Relaxed structures from a DFT study of these cases:
- bis(ethylcyclopentadienyl)ruthenium adsorbed on a full inhibitor layer of methanethiol (bound by MeSH → CH3S* + ½ H2; 6.3 per nm²) on bare Ru(0001)
- the reaction Ru(EtCp)2 → C14H17Ru* + H* (by C-H scission; Ru(EtCp)2 = bis(ethylcyclopentadienyl)ruthenium) at a full inhibitor layer of methanethiol (bound by MeSH → CH3S* + ½ H2; 6.3 per nm²) on bare Ru(0001)
- the reaction [CH3S]* + Ru(EtCp)2 → EtCp* + [CH3S]Ru(EtCp) (Ru(EtCp)2 = bis(ethylcyclopentadienyl)ruthenium) at a full inhibitor layer of methanethiol (bound by MeSH → CH3S* + ½ H2; 6.3 per nm²) on bare Ru(0001)
- bis(ethylcyclopentadienyl)ruthenium adsorbed on a full inhibitor layer of methanethiol (bound by MeSH → CH3S* + ½ H2; 6.3 per nm²), less one molecule per cell, on bare Ru(0001)
- the reaction Ru(EtCp)2 → C14H17Ru* + H* (by C-H scission; Ru(EtCp)2 = bis(ethylcyclopentadienyl)ruthenium) at a full inhibitor layer of methanethiol (bound by MeSH → CH3S* + ½ H2; 6.3 per nm²), less one molecule per cell, on bare Ru(0001)
- the reaction [CH3S]* + Ru(EtCp)2 → EtCp* + [CH3S]Ru(EtCp) (Ru(EtCp)2 = bis(ethylcyclopentadienyl)ruthenium) at a full inhibitor layer of methanethiol (bound by MeSH → CH3S* + ½ H2; 6.3 per nm²), less one molecule per cell, on bare Ru(0001)

They can include metastable forms and reference structures, such as a clean host or a free molecule. Learned potentials proposed many of the starting structures, and made any amorphous part.

A slab (C24H48Ru101S10), relaxed in r2SCAN+rVV10 with the first 50 atoms held:
183
Lattice="13.485 0 0 -6.7425 11.6784 0 0 0 30" pbc="T T F"
Ru 0 1.557 6
Ru 2.697 1.557 6
Ru 5.394 1.557 6
Ru 8.091 1.557 6
Ru 10.788 1.557 6
Ru -1.349 3.893 6
Ru 1.348 3.893 6
Ru 4.045 3.893 6
Ru 6.742 3.893 6
Ru 9.439 3.893 6
Ru -2.697 6.229 6
Ru 0 6.229 6
Ru 2.697 6.229 6
Ru 5.394 6.229 6
Ru 8.091 6.229 6
Ru -4.046 8.564 6
Ru -1.349 8.564 6
Ru 1.348 8.564 6
Ru 4.045 8.564 6
Ru 6.742 8.564 6
Ru -5.394 10.9 6
Ru -2.697 10.9 6
Ru 0 10.9 6
Ru 2.697 10.9 6
Ru 5.394 10.9 6
Ru 1.348 0.779 8.126
Ru 4.045 0.779 8.126
Ru 6.742 0.779 8.126
Ru 9.439 0.779 8.126
Ru 12.136 0.779 8.126
Ru 0 3.114 8.126
Ru 2.697 3.114 8.126
Ru 5.394 3.114 8.126
Ru 8.091 3.114 8.126
Ru 10.788 3.114 8.126
Ru -1.349 5.45 8.126
Ru 1.348 5.45 8.126
Ru 4.045 5.45 8.126
Ru 6.742 5.45 8.126
Ru 9.439 5.45 8.126
Ru -2.697 7.786 8.126
Ru 0 7.786 8.126
Ru 2.697 7.786 8.126
Ru 5.394 7.786 8.126
Ru 8.091 7.786 8.126
Ru -4.046 10.121 8.126
Ru -1.349 10.121 8.126
Ru 1.348 10.121 8.126
Ru 4.045 10.121 8.126
Ru 6.742 10.121 8.126
Ru 5.4 1.55 10.244
Ru 0.014 1.554 10.245
Ru 2.698 1.551 10.229
Ru 1.345 3.913 10.233
Ru 4.05 3.885 10.229
Ru 9.441 3.888 10.218
Ru -2.688 6.215 10.232
Ru 2.7 6.23 10.227
Ru 5.403 6.22 10.239
Ru 8.074 6.239 10.242
Ru -4.045 8.562 10.225
Ru -1.34 8.566 10.233
Ru 4.047 8.556 10.231
Ru -2.694 10.896 10.244
Ru 2.699 10.903 10.234
Ru 5.407 10.89 10.244
Ru 8.086 1.571 10.257
Ru 10.784 1.572 10.269
Ru -1.366 3.884 10.264
Ru 6.748 3.889 10.259
Ru 0.006 6.231 10.262
Ru 1.336 8.579 10.251
Ru 6.744 8.565 10.259
Ru -5.41 10.908 10.255
Ru 0.004 10.902 10.264
Ru 1.343 0.759 12.325
Ru 4.033 0.798 12.302
Ru 9.421 0.769 12.31
Ru 12.171 0.764 12.306
Ru 0.013 3.14 12.295
Ru 2.685 3.107 12.271
Ru 5.421 3.148 12.319
Ru 8.088 3.094 12.318
Ru 1.358 5.441 12.32
Ru -1.312 5.508 12.341
Ru 4.043 5.455 12.282
Ru 9.43 5.458 12.264
Ru -2.706 7.801 12.273
Ru -0.03 7.772 12.344
Ru 2.693 7.784 12.289
Ru 5.414 7.812 12.319
Ru 8.097 7.763 12.307
Ru -4.057 10.124 12.287
Ru 1.351 10.109 12.322
Ru 4.042 10.121 12.28
Ru -1.324 10.16 12.333
Ru 6.714 0.749 12.357
Ru 6.722 5.415 12.355
Ru 6.717 10.076 12.365
Ru 10.844 3.101 12.554
S 2.716 1.654 14.033
S 9.381 4.074 14.019
S 2.794 6.288 14.028
S -3.987 8.615 14.002
S 2.801 10.947 14.032
S -1.13 2.246 14.057
S 5.766 4.307 14.331
S -1.011 6.789 14.302
S 5.774 8.951 14.339
S -1.004 11.394 14.326
H 7.408 7.232 15.021
H 7.436 2.669 15.141
H 0.55 9.686 15.203
H 0.604 5.216 15.308
C 6.715 7.901 15.526
H 3.648 3.136 15.648
C 6.645 3.273 15.581
C 0.03 6.079 15.644
C 0.01 10.539 15.611
C 3.14 2.176 15.735
C 9.723 4.584 15.745
H -2.812 5.119 15.734
C -3.438 8.573 15.733
C 3.432 11.123 15.743
H 4.485 11.385 15.66
H 4.319 5.856 15.809
C 3.383 6.415 15.76
H -2.49 9.108 15.775
C -1.132 2.502 15.86
H 5.888 2.614 16.007
H 8.915 5.259 16.03
H 0.695 6.863 16.004
H -3.282 7.53 16.01
H 3.539 7.472 15.975
H 0.701 11.262 16.044
H -1.101 3.571 16.056
H 5.963 7.313 16.052
H 9.607 0.229 16.244
H 3.797 1.422 16.169
H -0.241 2.01 16.249
H 7.227 8.547 16.24
H 6.584 10.709 16.231
H 11.463 2.047 16.291
H 2.22 2.263 16.312
H 3.321 10.17 16.26
H 9.75 3.718 16.405
H 7.037 3.929 16.36
H 2.641 5.981 16.427
H -4.187 9.042 16.367
H -0.692 10.212 16.381
H -0.654 5.801 16.45
H -4.293 11.159 16.677
C 7 11.183 17.109
C -5.098 11.421 17.348
H 8.701 7.583 18.099
C 13.015 0.042 18.214
H 11.942 0.024 18.336
H -2.595 9.652 18.306
H -2.404 7.905 18.413
H 6.048 7.725 18.517
C 1.789 0.434 18.593
H 3.324 1.897 18.689
H 3.878 0.252 18.895
C 8.222 8.071 18.935
C -2.287 8.839 18.966
Ru 7.594 10.165 18.956
C 0.47 0.62 19.124
C 3.075 0.941 19.169
C 6.812 8.139 19.157
H -1.225 8.958 19.191
C -4.596 8.74 20.012
H 0.226 1.104 20.057
C -3.12 8.841 20.241
C 6.595 8.851 20.375
C 3.046 1.135 20.68
H 5.637 9.072 20.82
H -2.915 9.748 20.817
H -2.808 8.003 20.878
C 7.872 9.221 20.897
H 2.332 1.909 20.966
H 4.026 1.436 21.052
H 2.753 0.211 21.181
H -5.437 9.767 21.812

A slab (C24H48Ru101S10), relaxed in r2SCAN+rVV10 with the first 50 atoms held:
183
Lattice="13.485 0 0 -6.7425 11.6784 0 0 0 30" pbc="T T F"
Ru 0 1.557 6
Ru 2.697 1.557 6
Ru 5.394 1.557 6
Ru 8.091 1.557 6
Ru 10.788 1.557 6
Ru -1.349 3.893 6
Ru 1.348 3.893 6
Ru 4.045 3.893 6
Ru 6.742 3.893 6
Ru 9.439 3.893 6
Ru -2.697 6.229 6
Ru 0 6.229 6
Ru 2.697 6.229 6
Ru 5.394 6.229 6
Ru 8.091 6.229 6
Ru -4.046 8.564 6
Ru -1.349 8.564 6
Ru 1.348 8.564 6
Ru 4.045 8.564 6
Ru 6.742 8.564 6
Ru -5.394 10.9 6
Ru -2.697 10.9 6
Ru 0 10.9 6
Ru 2.697 10.9 6
Ru 5.394 10.9 6
Ru 1.348 0.779 8.126
Ru 4.045 0.779 8.126
Ru 6.742 0.779 8.126
Ru 9.439 0.779 8.126
Ru 12.136 0.779 8.126
Ru 0 3.114 8.126
Ru 2.697 3.114 8.126
Ru 5.394 3.114 8.126
Ru 8.091 3.114 8.126
Ru 10.788 3.114 8.126
Ru -1.349 5.45 8.126
Ru 1.348 5.45 8.126
Ru 4.045 5.45 8.126
Ru 6.742 5.45 8.126
Ru 9.439 5.45 8.126
Ru -2.697 7.786 8.126
Ru 0 7.786 8.126
Ru 2.697 7.786 8.126
Ru 5.394 7.786 8.126
Ru 8.091 7.786 8.126
Ru -4.046 10.121 8.126
Ru -1.349 10.121 8.126
Ru 1.348 10.121 8.126
Ru 4.045 10.121 8.126
Ru 6.742 10.121 8.126
Ru 0.012 1.554 10.242
Ru 2.699 1.552 10.228
Ru 5.401 1.551 10.242
Ru 1.347 3.911 10.239
Ru 4.051 3.883 10.232
Ru 9.441 3.89 10.22
Ru -2.688 6.215 10.232
Ru 2.701 6.23 10.226
Ru 5.403 6.221 10.239
Ru 8.076 6.241 10.245
Ru -4.044 8.562 10.228
Ru -1.341 8.564 10.238
Ru 4.049 8.556 10.23
Ru -5.41 10.91 10.245
Ru -2.695 10.896 10.241
Ru 2.698 10.904 10.232
Ru 5.407 10.89 10.238
Ru 8.086 1.574 10.258
Ru 10.785 1.572 10.266
Ru -1.366 3.885 10.265
Ru 6.748 3.891 10.262
Ru 0.005 6.231 10.262
Ru 1.334 8.578 10.251
Ru 6.748 8.566 10.264
Ru 0.003 10.902 10.261
Ru 1.344 0.753 12.322
Ru 4.034 0.793 12.298
Ru 9.42 0.773 12.308
Ru 12.171 0.768 12.301
Ru 0.015 3.14 12.298
Ru 2.687 3.111 12.28
Ru 5.424 3.148 12.323
Ru 8.086 3.096 12.322
Ru 1.36 5.445 12.318
Ru -1.314 5.508 12.339
Ru 4.043 5.457 12.279
Ru 9.43 5.459 12.265
Ru -2.705 7.802 12.282
Ru -0.025 7.767 12.349
Ru 2.695 7.789 12.286
Ru 5.415 7.818 12.321
Ru 8.095 7.763 12.314
Ru -4.058 10.112 12.284
Ru 1.35 10.111 12.318
Ru 4.039 10.126 12.276
Ru -1.326 10.16 12.332
Ru 6.715 0.75 12.354
Ru 6.719 5.419 12.36
Ru 6.717 10.085 12.359
Ru 10.843 3.101 12.556
S 2.703 1.621 14.014
S 9.388 4.079 14.025
S 2.8 6.296 14.019
S -3.935 8.655 14.045
S 2.786 10.947 14.023
S -1.133 2.229 14.057
S 5.746 4.324 14.332
S -0.974 6.75 14.317
S 5.763 9.014 14.315
S -0.985 11.394 14.322
H 7.241 7.208 15.097
H 7.397 2.675 15.165
H 0.609 5.09 15.229
H 0.581 9.687 15.176
C 6.749 8.07 15.546
C 6.653 3.338 15.603
C 0.057 5.946 15.615
C 0.009 10.51 15.602
C 9.796 4.602 15.732
H -2.727 5.111 15.683
H 4.464 6.298 15.728
C -3.24 8.975 15.706
H -2.875 10.003 15.697
C 3.409 11.084 15.737
H 4.461 11.353 15.657
C 3.113 1.865 15.776
C 3.382 6.417 15.753
H -2.416 8.271 15.848
C -1.168 2.336 15.879
H 3.622 2.826 15.851
H 9.018 5.306 16.028
H 0.741 6.689 16.022
H 7.47 8.737 16.009
H 3.776 1.052 16.073
H 5.895 2.742 16.111
H 3.095 7.394 16.142
H 0.667 11.23 16.087
H -0.362 1.7 16.247
H 11.359 1.968 16.242
H -1.009 3.371 16.174
H 3.306 10.117 16.229
H 9.58 0.173 16.259
H 7.111 4.026 16.316
H 2.926 5.615 16.332
H 6.037 7.749 16.31
H -0.708 10.129 16.331
H 2.194 1.858 16.362
H 9.815 3.746 16.405
H -0.635 5.639 16.403
H -4.013 8.845 16.462
H -5.139 10.845 16.605
H 5.762 10.397 17.189
H 8.494 7.154 17.504
C -5.599 10.985 17.574
C 6.508 10.765 17.878
H -2.514 6.226 18.054
H -2.917 11.251 18.161
H -2.546 8.707 18.34
H 3.354 1.218 18.524
C 8.302 7.454 18.524
H 6.109 7.055 18.748
H -1.009 6.798 18.782
C -4.939 11.462 18.754
C 3.242 0.18 18.862
C -2.084 6.695 18.943
Ru 7.724 9.468 19.146
C 7.037 7.395 19.182
C -2.733 8.056 19.2
C 6.3 11.117 19.246
C -4.205 7.943 19.45
H -2.242 6.018 19.785
H 5.363 11.073 19.78
C -5.932 11.544 19.784
H -2.262 8.537 20.061
C 3.818 0.051 20.266
H 4.882 0.29 20.271
C 7.221 7.851 20.522
H -3.057 10.714 20.642
C 8.6 8.184 20.685
H 0.976 0.2 20.796
H 3.323 0.732 20.962
H 6.456 7.918 21.281
H -4.423 8.546 21.592

A slab (C24H48Ru101S10), relaxed in r2SCAN+rVV10 with the first 50 atoms held:
183
Lattice="13.485 0 0 -6.7425 11.6784 0 0 0 30" pbc="T T F"
Ru 0 1.557 6
Ru 2.697 1.557 6
Ru 5.394 1.557 6
Ru 8.091 1.557 6
Ru 10.788 1.557 6
Ru -1.349 3.893 6
Ru 1.348 3.893 6
Ru 4.045 3.893 6
Ru 6.742 3.893 6
Ru 9.439 3.893 6
Ru -2.697 6.229 6
Ru 0 6.229 6
Ru 2.697 6.229 6
Ru 5.394 6.229 6
Ru 8.091 6.229 6
Ru -4.046 8.564 6
Ru -1.349 8.564 6
Ru 1.348 8.564 6
Ru 4.045 8.564 6
Ru 6.742 8.564 6
Ru -5.394 10.9 6
Ru -2.697 10.9 6
Ru 0 10.9 6
Ru 2.697 10.9 6
Ru 5.394 10.9 6
Ru 1.348 0.779 8.126
Ru 4.045 0.779 8.126
Ru 6.742 0.779 8.126
Ru 9.439 0.779 8.126
Ru 12.136 0.779 8.126
Ru 0 3.114 8.126
Ru 2.697 3.114 8.126
Ru 5.394 3.114 8.126
Ru 8.091 3.114 8.126
Ru 10.788 3.114 8.126
Ru -1.349 5.45 8.126
Ru 1.348 5.45 8.126
Ru 4.045 5.45 8.126
Ru 6.742 5.45 8.126
Ru 9.439 5.45 8.126
Ru -2.697 7.786 8.126
Ru 0 7.786 8.126
Ru 2.697 7.786 8.126
Ru 5.394 7.786 8.126
Ru 8.091 7.786 8.126
Ru -4.046 10.121 8.126
Ru -1.349 10.121 8.126
Ru 1.348 10.121 8.126
Ru 4.045 10.121 8.126
Ru 6.742 10.121 8.126
Ru 0.003 1.556 10.229
Ru 2.693 1.565 10.227
Ru 5.39 1.555 10.226
Ru 8.08 1.572 10.241
Ru 10.798 1.55 10.217
Ru -1.324 3.892 10.248
Ru 4.044 3.889 10.223
Ru 6.749 3.894 10.245
Ru 9.435 3.893 10.219
Ru 2.695 6.224 10.214
Ru 5.415 6.22 10.211
Ru 8.089 6.222 10.234
Ru -4.04 8.564 10.227
Ru 6.749 8.554 10.224
Ru -5.392 10.912 10.244
Ru -2.683 10.892 10.242
Ru 2.698 10.89 10.217
Ru 5.373 10.874 10.243
Ru 1.318 3.918 10.278
Ru -2.685 6.237 10.266
Ru 0.016 6.247 10.288
Ru -1.342 8.567 10.285
Ru 1.321 8.56 10.287
Ru 4.035 8.579 10.257
Ru -0.001 10.887 10.262
Ru 4.066 5.453 12.241
Ru 1.367 0.782 12.299
Ru 4.036 0.797 12.275
Ru 6.722 0.82 12.271
Ru 9.444 0.799 12.255
Ru 12.152 0.775 12.27
Ru 2.716 3.103 12.29
Ru 8.109 3.102 12.32
Ru 10.762 3.109 12.259
Ru 5.425 3.155 12.314
Ru 6.719 5.432 12.33
Ru 9.441 5.447 12.299
Ru -1.352 5.463 12.319
Ru 2.678 7.784 12.297
Ru 5.426 7.788 12.275
Ru 8.08 7.764 12.283
Ru -4.062 10.133 12.277
Ru 1.328 10.128 12.322
Ru 6.755 10.125 12.287
Ru -2.739 7.767 12.357
Ru -1.321 10.238 12.422
Ru 1.364 5.459 12.518
Ru 4.078 10.091 12.543
Ru -0.069 2.992 12.575
Ru 0.003 7.813 12.582
H -1.415 8.6 13.287
S 2.824 1.647 14.037
S 9.519 3.832 14.04
S 2.926 6.248 14.006
S -4.2 8.633 13.995
S 2.614 11.078 14.013
S -0.047 4.666 14.057
S 5.554 9.179 14.071
H 5.919 1.421 14.297
S 5.764 4.462 14.274
S 12.501 1.623 14.371
H 7.382 0.502 14.811
C 0.093 7.776 14.755
S -1.332 10.778 14.783
H 2.03 8.849 14.902
C 6.317 0.646 14.986
H -6.039 11.594 14.953
H -2.711 7.071 15.132
H -1.921 5.576 15.326
H 7.373 2.984 15.411
C 1.234 8.346 15.42
C 0.088 0.635 15.489
C 3.47 1.869 15.726
H 4.261 2.616 15.665
C 9.952 3.298 15.739
H 1.293 3.661 15.741
C 6.803 3.872 15.665
H 3.253 4.629 15.726
C 3.195 5.714 15.729
H 9.882 2.214 15.753
C 0.365 4.224 15.776
C -2.047 6.545 15.815
C -4.498 8.781 15.784
C 5.236 8.775 15.828
C 2.968 11.234 15.806
H 10.67 0.065 15.9
H 10.976 3.6 15.938
H 7.471 4.687 15.942
C -0.728 7.25 15.858
H 4.218 8.397 15.911
H -5.303 9.505 15.91
H 6.173 0.998 16.007
H 4.158 6.12 16.034
H 3.868 0.912 16.057
H 0.715 1.307 16.074
H -0.442 3.593 16.146
H 5.952 7.999 16.1
H 12.891 0.118 16.17
H 8.693 7.805 16.169
H 8.905 0.135 16.255
H -3.577 9.13 16.258
H 2.989 10.248 16.262
H 2.675 2.199 16.396
H 0.458 5.13 16.369
H 2.39 6.089 16.353
Ru -0.423 9.293 16.368
H 5.377 9.659 16.449
H 6.125 3.66 16.496
H 9.271 3.745 16.458
C 1.219 8.064 16.831
H 9.779 5.9 17.034
C 0.024 7.35 17.102
H -4.281 11.253 17.082
C -2.709 6.325 17.169
H 1.978 8.341 17.552
H -2.817 7.258 17.722
H -2.142 5.627 17.792
H 5.011 1.515 18.079
H -0.305 7.001 18.071
C -3.953 11.292 18.131
C 5.23 0.459 18.185
C -2.471 11.111 18.215
H 7.448 0.435 18.32
C -1.777 9.875 18.321
C -0.231 11.571 18.272
C -0.371 10.162 18.408
H 2.54 0.624 18.475
H -2.229 8.946 18.635
H -4.574 9.254 18.568
H -5.831 10.461 18.84
H 0.353 9.536 18.914
C -4.758 10.269 18.927
H -4.49 10.298 19.985

A slab (C24H48Ru101S10), relaxed in r2SCAN+rVV10 with the first 50 atoms held:
183
Lattice="13.485 0 0 -6.7425 11.6784 0 0 0 30" pbc="T T F"
Ru 0 1.557 6
Ru 2.697 1.557 6
Ru 5.394 1.557 6
Ru 8.091 1.557 6
Ru 10.788 1.557 6
Ru -1.349 3.893 6
Ru 1.348 3.893 6
Ru 4.045 3.893 6
Ru 6.742 3.893 6
Ru 9.439 3.893 6
Ru -2.697 6.229 6
Ru 0 6.229 6
Ru 2.697 6.229 6
Ru 5.394 6.229 6
Ru 8.091 6.229 6
Ru -4.046 8.564 6
Ru -1.349 8.564 6
Ru 1.348 8.564 6
Ru 4.045 8.564 6
Ru 6.742 8.564 6
Ru -5.394 10.9 6
Ru -2.697 10.9 6
Ru 0 10.9 6
Ru 2.697 10.9 6
Ru 5.394 10.9 6
Ru 1.348 0.779 8.126
Ru 4.045 0.779 8.126
Ru 6.742 0.779 8.126
Ru 9.439 0.779 8.126
Ru 12.136 0.779 8.126
Ru 0 3.114 8.126
Ru 2.697 3.114 8.126
Ru 5.394 3.114 8.126
Ru 8.091 3.114 8.126
Ru 10.788 3.114 8.126
Ru -1.349 5.45 8.126
Ru 1.348 5.45 8.126
Ru 4.045 5.45 8.126
Ru 6.742 5.45 8.126
Ru 9.439 5.45 8.126
Ru -2.697 7.786 8.126
Ru 0 7.786 8.126
Ru 2.697 7.786 8.126
Ru 5.394 7.786 8.126
Ru 8.091 7.786 8.126
Ru -4.046 10.121 8.126
Ru -1.349 10.121 8.126
Ru 1.348 10.121 8.126
Ru 4.045 10.121 8.126
Ru 6.742 10.121 8.126
Ru 0.003 1.556 10.228
Ru 2.692 1.563 10.228
Ru 5.389 1.556 10.225
Ru 8.082 1.574 10.238
Ru 10.799 1.551 10.213
Ru -1.322 3.891 10.245
Ru 4.044 3.887 10.225
Ru 6.748 3.894 10.244
Ru 9.435 3.895 10.218
Ru 2.69 6.222 10.218
Ru 5.416 6.221 10.212
Ru 8.089 6.227 10.238
Ru -4.044 8.564 10.215
Ru 6.751 8.553 10.229
Ru -5.394 10.912 10.24
Ru -2.683 10.894 10.236
Ru 2.697 10.89 10.216
Ru 5.372 10.873 10.245
Ru 1.319 3.916 10.285
Ru -2.685 6.238 10.273
Ru 0.015 6.243 10.292
Ru -1.337 8.57 10.294
Ru 1.321 8.558 10.286
Ru 4.036 8.579 10.26
Ru -0.003 10.885 10.257
Ru 9.446 0.8 12.247
Ru 4.068 5.453 12.238
Ru 1.369 0.778 12.3
Ru 4.041 0.792 12.272
Ru 6.727 0.817 12.267
Ru 12.151 0.775 12.268
Ru 2.718 3.102 12.299
Ru 8.108 3.105 12.315
Ru 10.76 3.111 12.258
Ru 5.425 3.153 12.311
Ru -1.354 5.435 12.34
Ru 6.719 5.431 12.335
Ru 9.431 5.444 12.299
Ru 2.679 7.781 12.298
Ru 5.424 7.79 12.278
Ru 8.086 7.766 12.295
Ru -4.055 10.132 12.268
Ru 1.322 10.132 12.321
Ru 6.758 10.128 12.289
Ru -2.721 7.802 12.353
Ru -1.308 10.2 12.392
Ru 1.375 5.453 12.534
Ru 4.077 10.095 12.549
Ru -0.07 2.989 12.58
Ru -0.002 7.868 12.607
H -1.428 7.034 13.313
S 2.792 1.602 14.026
S 9.519 3.855 14.031
S 2.94 6.239 14.013
S -4.167 8.656 13.991
S 2.603 11.094 14.005
S -0.027 4.646 14.075
S 5.55 9.18 14.077
H 7.162 0.823 14.34
S 5.768 4.435 14.281
S 12.453 1.637 14.368
H 5.508 1.475 14.608
S -1.216 10.725 14.733
C 0.15 7.858 14.775
C 6.212 0.705 14.913
H 2.132 8.866 14.899
H 0.771 0.072 15.004
H -2.647 7.156 15.208
H 7.416 2.961 15.367
C 1.332 8.376 15.424
C -0.015 0.627 15.512
H -1.898 5.641 15.479
C 6.777 3.785 15.666
H 3.258 4.579 15.693
C 3.196 5.665 15.726
C 3.28 1.643 15.788
C 9.938 3.456 15.771
H 1.289 3.643 15.787
C 0.361 4.209 15.802
C 5.192 8.759 15.823
C -4.416 8.906 15.777
C 2.904 11.348 15.789
H 10.549 0.276 15.879
H 4.013 2.441 15.904
H 11.019 3.497 15.868
C -1.987 6.645 15.905
C -0.646 7.312 15.895
H 4.179 8.364 15.876
H -5.204 9.653 15.881
H 3.732 0.682 16.035
H 6.486 0.836 15.961
H 9.593 2.444 15.971
H 6.032 11.61 15.986
H 7.375 4.61 16.053
H 4.154 6.066 16.052
H 5.914 7.994 16.111
H 8.775 0.183 16.193
H -0.453 3.585 16.166
H 8.77 7.962 16.229
H -3.477 9.265 16.204
H 0.401 1.279 16.282
Ru -0.292 9.357 16.34
H 3.006 10.387 16.288
H 2.409 1.829 16.414
H 6.078 3.452 16.437
H 9.455 4.167 16.436
H 0.448 5.119 16.389
H 2.384 6.021 16.352
H 5.3 9.64 16.455
C 1.335 8.079 16.831
C 0.135 7.393 17.119
H 9.834 6.184 17.209
C -2.623 6.544 17.286
H 2.111 8.335 17.542
H -4.06 11.051 17.503
H -2.648 7.516 17.784
H -2.087 5.845 17.933
H 7.526 1.101 18.079
H 4.92 1.629 18.113
H -0.176 7.047 18.094
C 6.735 0.365 18.16
C 5.361 0.645 18.204
C 0.177 10.645 18.27
C -2.086 11.117 18.345
C -1.131 10.058 18.397
C -3.568 10.964 18.481
H 1.104 10.184 18.581
H -3.79 9.95 18.832
H -1.344 9.103 18.862
H 2.707 1.328 19.058
C 2.543 0.312 19.422
H 1.465 0.156 19.506
H 2.981 0.248 20.419

A slab (C10H30Ru100S10), relaxed in r2SCAN+rVV10 with the first 50 atoms held:
150
Lattice="13.485 0 0 -6.7425 11.6784 0 0 0 25" pbc="T T F"
Ru 0 1.557 6
Ru 2.697 1.557 6
Ru 5.394 1.557 6
Ru 8.091 1.557 6
Ru 10.788 1.557 6
Ru -1.349 3.893 6
Ru 1.348 3.893 6
Ru 4.045 3.893 6
Ru 6.742 3.893 6
Ru 9.439 3.893 6
Ru -2.697 6.229 6
Ru 0 6.229 6
Ru 2.697 6.229 6
Ru 5.394 6.229 6
Ru 8.091 6.229 6
Ru -4.046 8.564 6
Ru -1.349 8.564 6
Ru 1.348 8.564 6
Ru 4.045 8.564 6
Ru 6.742 8.564 6
Ru -5.394 10.9 6
Ru -2.697 10.9 6
Ru 0 10.9 6
Ru 2.697 10.9 6
Ru 5.394 10.9 6
Ru 1.348 0.779 8.126
Ru 4.045 0.779 8.126
Ru 6.742 0.779 8.126
Ru 9.439 0.779 8.126
Ru 12.136 0.779 8.126
Ru 0 3.114 8.126
Ru 2.697 3.114 8.126
Ru 5.394 3.114 8.126
Ru 8.091 3.114 8.126
Ru 10.788 3.114 8.126
Ru -1.349 5.45 8.126
Ru 1.348 5.45 8.126
Ru 4.045 5.45 8.126
Ru 6.742 5.45 8.126
Ru 9.439 5.45 8.126
Ru -2.697 7.786 8.126
Ru 0 7.786 8.126
Ru 2.697 7.786 8.126
Ru 5.394 7.786 8.126
Ru 8.091 7.786 8.126
Ru -4.046 10.121 8.126
Ru -1.349 10.121 8.126
Ru 1.348 10.121 8.126
Ru 4.045 10.121 8.126
Ru 6.742 10.121 8.126
Ru 0.006 1.546 10.232
Ru 2.706 1.545 10.214
Ru 8.109 1.553 10.231
Ru 1.366 3.888 10.231
Ru 6.748 3.881 10.232
Ru 9.449 3.881 10.214
Ru 0.005 6.217 10.232
Ru 2.706 6.217 10.214
Ru 8.109 6.224 10.231
Ru -4.036 8.552 10.214
Ru 1.366 8.56 10.231
Ru 6.748 8.553 10.232
Ru -5.376 10.895 10.231
Ru 0.006 10.889 10.232
Ru 2.706 10.888 10.214
Ru 5.381 1.547 10.265
Ru 10.795 1.558 10.287
Ru -1.361 3.883 10.265
Ru 4.052 3.894 10.286
Ru -2.69 6.229 10.287
Ru 5.381 6.219 10.265
Ru -1.362 8.554 10.265
Ru 4.052 8.565 10.287
Ru -2.69 10.901 10.287
Ru 5.381 10.89 10.265
Ru 1.355 0.743 12.279
Ru 6.729 0.772 12.284
Ru 9.418 0.769 12.311
Ru 12.19 0.767 12.304
Ru -0.014 3.109 12.285
Ru 2.675 3.105 12.311
Ru 5.448 3.103 12.305
Ru 8.098 3.078 12.279
Ru -1.295 5.439 12.305
Ru 1.355 5.414 12.279
Ru 6.73 5.444 12.284
Ru 9.418 5.44 12.312
Ru -0.014 7.78 12.284
Ru 2.675 7.776 12.311
Ru 5.448 7.775 12.305
Ru 8.098 7.75 12.278
Ru -4.068 10.112 12.311
Ru -1.294 10.11 12.304
Ru 1.356 10.086 12.278
Ru 6.729 10.115 12.284
Ru 4.096 0.748 12.577
Ru 10.839 3.083 12.577
Ru 4.096 5.42 12.577
Ru -2.646 7.755 12.577
Ru 4.096 10.091 12.577
S 2.515 1.573 14.024
S 9.257 3.905 14.026
S 2.515 6.246 14.024
S -4.228 8.577 14.026
S 2.514 10.912 14.026
S 5.629 0.112 14.197
S -1.113 2.456 14.202
S 5.628 4.782 14.195
S -1.113 7.125 14.198
S 5.629 9.46 14.2
H 5.465 2.199 15.426
H -1.303 4.548 15.422
H 5.463 6.867 15.43
H -1.295 9.211 15.429
H 5.455 11.548 15.427
C 5.803 1.194 15.682
C -0.946 3.55 15.679
C 5.801 5.862 15.683
C -0.944 8.21 15.682
C 5.806 10.547 15.681
C 2.426 1.124 15.8
C 9.167 3.437 15.799
C 2.428 5.804 15.803
C -4.316 8.104 15.797
C 2.432 10.439 15.797
H 2.716 0.075 15.885
H 6.865 1.212 15.927
H 9.459 2.389 15.872
H 0.117 3.588 15.916
H 2.719 4.756 15.894
H 6.864 5.881 15.926
H -4.022 7.056 15.868
H 0.12 8.241 15.92
H 2.729 9.391 15.866
H 6.87 10.577 15.915
H 1.389 1.26 16.107
H 8.129 3.567 16.106
H 1.391 5.941 16.11
H 8.131 8.232 16.105
H 1.396 10.565 16.11
H 3.089 1.763 16.381
H 9.827 4.072 16.388
H 3.09 6.447 16.381
H -3.657 8.74 16.386
H 3.094 11.075 16.384
H 5.231 0.773 16.51
H -1.505 3.123 16.513
H 5.23 5.438 16.509
H -1.505 7.781 16.513
H 5.246 10.121 16.515
